Relaxed surfaces of TiGeGa2 (I4/mmm)

Miller indices refer to the conventional cell with roughly a = 3.8 Å, c = 9.0 Å. A slab's termination, or an adsorbate's site, needn't be the most stable one. Unless it was free, the lattice is the bulk crystal's, which may come from another functional.

A (112) slab (14 Ga, 7 Ge and 7 Ti atoms), relaxed in r2SCAN:
28
Lattice="5.1634 0 0 0 5.3001 0 0 0 28.3464" pbc="T T F"
Ge 0.78 0 6.972
Ga 3.674 1.349 7.086
Ga 3.674 3.951 7.086
Ti 1.114 2.65 7.487
Ga 2.421 1.287 9.47
Ge 4.782 2.65 9.507
Ga 2.421 4.013 9.47
Ti 5.052 0 9.679
Ga 1.159 1.346 11.845
Ga 1.159 3.954 11.845
Ge 3.652 0 11.851
Ti 3.753 2.65 11.925
Ti 2.443 0 14.173
Ga 5.025 1.309 14.173
Ge 2.443 2.65 14.173
Ga 5.025 3.991 14.173
Ti 1.133 2.65 16.421
Ge 1.235 0 16.496
Ga 3.728 1.346 16.501
Ga 3.728 3.954 16.501
Ti 4.998 0 18.668
Ge 0.105 2.65 18.84
Ga 2.466 1.287 18.876
Ga 2.466 4.013 18.876
Ti 3.773 2.65 20.859
Ga 1.212 1.349 21.26
Ga 1.212 3.951 21.26
Ge 4.107 0 21.374

A (001) slab (8 Ga, 4 Ge and 4 Ti atoms), relaxed in r2SCAN with the first 8 atoms held:
16
Lattice="3.7477 0 0 0 3.7477 0 0 0 30.2103" pbc="T T F"
Ga 1.874 0 11.782
Ga 0 1.874 11.782
Ti 0 0 13.997
Ge 1.874 1.874 13.997
Ga 1.874 0 16.213
Ga 0 1.874 16.213
Ge 0 0 18.429
Ti 1.874 1.874 18.429
Ga 1.874 0 7.034
Ga 0 1.874 7.034
Ge 0 0 9.182
Ti 1.874 1.874 9.678
Ga 1.874 0 20.703
Ga 0 1.874 20.703
Ti 0 0 22.805
Ge 1.874 1.874 23.22
